Relaxed structures: Pnma MoO3(100) on Pa-3 RuSe2(100)

5 cells of MoO3(100) on 2 of RuSe2(100), with [02-1] along [011]; the film is strained by +2.2% and −3.4% in the plane and +0.0% along its normal. The learned potential PET-MAD placed the film on the substrate, for up to three pairs of terminations. DFT then relaxed up to 6 Å on each side of the interface, with the rest of the substrate held and the rest of the film rigid, and the same atoms of each slab alone.

The interface (30 Mo, 90 O, 32 Ru and 64 Se atoms), relaxed in r2SCAN+rVV10:
216
Lattice="5.9569 5.9569 0 -5.9569 5.9569 0 0 0 57.6" pbc="T T F"
Se -2.249 3.687 6.817
Se -0.731 6.66 6.819
Se 5.226 6.66 6.819
Se -2.249 9.644 6.817
Ru -0.069 2.888 7.639
Ru -2.91 5.866 7.641
Ru 3.046 5.866 7.641
Ru -0.069 8.845 7.639
Se -3.697 8.173 8.149
Se 2.259 8.173 8.149
Se 0.719 5.192 8.15
Se 0.719 11.149 8.15
Se -0.719 2.257 9.785
Se -2.257 5.235 9.786
Se 3.7 5.235 9.786
Se -0.718 8.213 9.785
Ru 0.002 0.006 10.48
Ru -2.975 2.984 10.479
Ru 2.982 2.984 10.479
Ru 0.002 5.963 10.48
Se 0.727 3.71 11.196
Se -3.704 6.691 11.197
Se 2.253 6.69 11.197
Se 0.727 9.667 11.196
Se -0.714 0.714 12.75
Se -2.264 3.692 12.75
Se 3.692 3.692 12.75
Se -0.714 6.671 12.75
Ru 0 2.978 13.464
Ru -2.978 5.957 13.464
Ru 2.978 5.957 13.464
Ru 0 8.935 13.464
Se 2.264 2.264 14.178
Se -5.243 5.243 14.178
Se 0.714 5.243 14.178
Se 2.264 8.221 14.178
Se -0.714 2.264 15.729
Se -2.264 5.243 15.729
Se 3.692 5.243 15.729
Se -0.714 8.221 15.729
Ru 0 0 16.443
Ru -2.978 2.978 16.443
Ru 2.978 2.978 16.443
Ru 0 5.957 16.443
Se 0.714 3.692 17.157
Se -3.692 6.671 17.157
Se 2.264 6.671 17.157
Se 0.714 9.649 17.157
Se -0.714 0.714 18.707
Se -2.264 3.692 18.707
Se 3.692 3.692 18.707
Se -0.714 6.671 18.707
Ru 0 2.978 19.421
Ru -2.978 5.957 19.421
Ru 2.978 5.957 19.421
Ru 0 8.935 19.421
Se 2.264 2.264 20.135
Se -5.243 5.243 20.135
Se 0.714 5.243 20.135
Se 2.264 8.221 20.135
Se -0.714 2.264 21.686
Se -2.264 5.243 21.686
Se 3.692 5.243 21.686
Se -0.714 8.221 21.686
Ru 0 0 22.399
Ru -2.978 2.978 22.399
Ru 2.978 2.978 22.399
Ru 0 5.957 22.399
Se 0.714 3.692 23.113
Se -3.692 6.671 23.113
Se 2.264 6.671 23.113
Se 0.714 9.649 23.113
Se -0.725 0.727 24.652
Se -2.264 3.692 24.656
Se 3.698 3.704 24.658
Se -0.712 6.667 24.665
Ru -0.003 2.983 25.363
Ru -2.98 5.945 25.357
Ru 2.985 5.969 25.386
Ru -0.005 8.936 25.379
Se 0.718 5.252 26.114
Se -3.685 8.22 26.069
Se 2.267 8.216 26.1
Se 0.699 11.208 26.066
Se -0.69 2.236 27.628
Se -2.267 5.183 27.63
Se 3.677 5.247 27.697
Se -0.742 8.191 27.668
Ru 2.928 2.933 28.22
Ru -5.848 5.937 28.306
Ru -0.033 5.869 28.307
Ru 2.952 8.806 28.366
Se 0.842 9.716 28.839
Se 0.651 3.639 29.022
Se -3.601 6.684 28.954
Se 2.166 6.607 29.05
O -1.054 6.006 30.348
O -2.424 2.685 30.388
O 0.331 0.808 30.558
O 2.545 4.351 30.583
O -0.824 9.432 30.685
Mo -1.3 5.827 32.048
O -3.324 6.428 32.007
Mo 3.385 8.307 32.097
O 1.41 8.796 32.066
Mo 0.941 1.011 32.175
Mo 2.28 4.608 32.244
Mo -0.266 9.373 32.289
O 0.302 5.18 32.395
O 2.619 6.458 32.393
O -0.992 1.718 32.475
O 1.398 2.808 32.546
O -2.182 4.175 32.57
O -0.975 7.58 32.688
O 0.234 11.168 32.707
O 3.825 4.031 32.818
O 0.841 1.07 34.397
O 3.121 8.266 34.367
O 1.959 4.676 34.515
O -1.579 5.832 34.487
O -0.331 9.391 34.506
O -0.427 3.433 34.739
O 4.358 5.886 34.749
O 0.783 7.038 34.741
O -3.979 4.688 34.767
O -2.793 8.236 34.76
Mo 1.315 2.904 35.029
Mo -2.258 4.096 35.026
Mo 2.515 6.494 35.033
Mo -1.077 7.621 35.037
Mo 0.131 11.231 35.03
O 1.358 2.89 36.693
O -2.216 4.082 36.693
O 2.55 6.465 36.693
O -1.024 7.656 36.693
O 0.167 11.23 36.693
O -1.028 1.697 37.273
O 3.738 4.08 37.273
O 0.164 5.271 37.273
O -3.411 6.463 37.273
O 1.355 8.845 37.273
Mo -1.104 1.719 38.946
Mo 3.661 4.102 38.946
Mo 0.087 5.293 38.946
Mo -3.487 6.484 38.946
Mo 1.278 8.867 38.946
O 0.835 1.115 39.238
O 2.026 4.689 39.238
O -1.548 5.88 39.238
O 3.218 8.263 39.238
O -0.356 9.454 39.238
O -0.317 3.464 39.436
O -3.892 4.655 39.436
O 4.448 5.847 39.436
O 0.874 7.038 39.436
O -2.7 8.229 39.436
O -0.919 1.653 41.336
O 3.846 4.036 41.336
O 0.272 5.228 41.336
O -3.302 6.419 41.336
O 1.464 8.802 41.336
O 1.509 2.816 41.538
O -2.065 4.008 41.538
O 2.7 6.391 41.538
O -0.874 7.582 41.538
O 0.318 11.156 41.538
Mo -0.13 3.389 41.826
Mo -3.704 4.581 41.826
Mo 4.636 5.772 41.826
Mo 1.061 6.964 41.826
Mo -2.513 8.155 41.826
O -0.21 3.414 43.497
O -3.784 4.606 43.497
O 4.555 5.797 43.497
O 0.981 6.988 43.497
O -2.593 8.18 43.497
O 0.976 1.027 44.082
O 2.167 4.601 44.082
O -1.407 5.792 44.082
O 3.359 8.175 44.082
O -0.215 9.367 44.082
Mo 2.248 4.578 45.75
Mo -1.326 5.769 45.75
Mo -4.9 6.96 45.75
Mo 3.439 8.152 45.75
Mo -0.135 9.343 45.75
O -0.859 1.649 46.046
O 3.906 4.032 46.046
O 0.332 5.223 46.046
O -3.242 6.414 46.046
O 1.523 8.797 46.046
O 1.47 2.855 46.231
O -2.104 4.046 46.231
O 2.662 6.429 46.231
O -0.913 7.62 46.231
O 0.279 11.195 46.231
O 0.893 1.067 48.159
O 2.084 4.641 48.159
O -1.49 5.833 48.159
O 3.276 8.216 48.159
O -0.299 9.407 48.159
O -0.348 3.484 48.367
O -3.922 4.675 48.367
O 4.417 5.867 48.367
O 0.843 7.058 48.367
O -2.731 8.249 48.367
Mo 1.3 2.883 48.658
Mo -2.274 4.074 48.658
Mo 2.492 6.457 48.658
Mo -1.083 7.649 48.658
Mo 0.109 11.223 48.658
O 1.383 2.853 50.319
O -2.191 4.044 50.319
O 2.574 6.427 50.319
O -1 7.618 50.319
O 0.191 11.192 50.319

The strained slab of Pnma MoO3(100) alone (30 Mo and 90 O atoms), relaxed in r2SCAN+rVV10:
120
Lattice="5.9569 5.9569 0 -5.9569 5.9569 0 0 0 33.6" pbc="T T F"
O 0.942 1.418 6.927
O 2.133 4.992 6.927
O -1.441 6.183 6.927
O 3.326 8.566 6.927
O -0.249 9.757 6.927
Mo 1.022 1.392 8.588
Mo -2.552 2.584 8.588
Mo 2.213 4.966 8.588
Mo -1.361 6.158 8.588
Mo -0.169 9.732 8.588
O -0.86 2.116 8.881
O 3.905 4.498 8.881
O 0.331 5.69 8.881
O -3.243 6.88 8.881
O 1.522 9.263 8.881
O 1.453 3.296 9.082
O -2.121 4.488 9.083
O 2.644 6.871 9.083
O -0.929 8.062 9.083
O 0.262 11.636 9.083
O 0.868 1.504 11.008
O 2.06 5.079 11.008
O -1.515 6.27 11.008
O 3.251 8.653 11.008
O -0.322 9.844 11.008
O -0.369 3.932 11.203
O -3.943 5.124 11.203
O 4.397 6.316 11.203
O 0.823 7.507 11.203
O -2.752 8.698 11.203
Mo 1.261 3.297 11.498
Mo -2.313 4.489 11.498
Mo 2.452 6.871 11.498
Mo -1.122 8.063 11.498
Mo 0.069 11.637 11.498
O 1.348 3.272 13.164
O -2.226 4.464 13.164
O 2.539 6.847 13.164
O -1.035 8.038 13.164
O 0.156 11.612 13.164
O -1.038 2.079 13.745
O 3.727 4.462 13.745
O 0.153 5.653 13.745
O -3.421 6.845 13.745
O 1.344 9.227 13.745
Mo -1.115 2.101 15.417
Mo 3.651 4.484 15.417
Mo 0.077 5.675 15.417
Mo -3.498 6.867 15.417
Mo 1.268 9.249 15.417
O 0.824 1.497 15.709
O 2.016 5.071 15.709
O -1.558 6.262 15.709
O 3.207 8.645 15.709
O -0.367 9.836 15.709
O -0.328 3.846 15.908
O -3.902 5.037 15.908
O 4.438 6.229 15.908
O 0.863 7.42 15.908
O -2.711 8.611 15.908
O -0.93 2.035 17.807
O 3.836 4.418 17.807
O 0.262 5.61 17.807
O -3.312 6.801 17.807
O 1.453 9.184 17.807
O 1.498 3.198 18.01
O -2.076 4.39 18.01
O 2.69 6.772 18.01
O -0.884 7.964 18.01
O 0.307 11.538 18.01
Mo -0.141 3.771 18.297
Mo -3.715 4.963 18.297
Mo 4.625 6.154 18.297
Mo 1.051 7.346 18.297
Mo -2.523 8.537 18.297
O -0.221 3.796 19.968
O -3.795 4.988 19.968
O 4.545 6.179 19.968
O 0.97 7.37 19.968
O -2.604 8.562 19.968
O 0.965 1.409 20.553
O 2.157 4.983 20.553
O -1.418 6.174 20.553
O 3.348 8.557 20.553
O -0.226 9.749 20.553
Mo 1.046 1.386 22.221
Mo -2.528 2.577 22.221
Mo 2.237 4.96 22.221
Mo -1.337 6.151 22.221
Mo -0.146 9.725 22.221
O -0.87 2.031 22.517
O 3.896 4.414 22.517
O 0.321 5.605 22.517
O -3.253 6.796 22.517
O 1.513 9.179 22.517
O 1.46 3.237 22.702
O -2.115 4.428 22.702
O 2.651 6.811 22.702
O -0.923 8.002 22.702
O 0.268 11.577 22.702
O 0.882 1.449 24.63
O 2.074 5.023 24.63
O -1.5 6.215 24.63
O 3.265 8.598 24.63
O -0.309 9.789 24.63
O -0.359 3.866 24.838
O -3.933 5.057 24.838
O 4.407 6.249 24.838
O 0.833 7.44 24.838
O -2.742 8.631 24.838
Mo 1.29 3.265 25.129
Mo -2.284 4.457 25.129
Mo 2.481 6.839 25.129
Mo -1.093 8.031 25.129
Mo 0.098 11.605 25.129
O 1.372 3.235 26.79
O -2.202 4.426 26.79
O 2.563 6.809 26.79
O -1.011 8 26.79
O 0.181 11.574 26.79
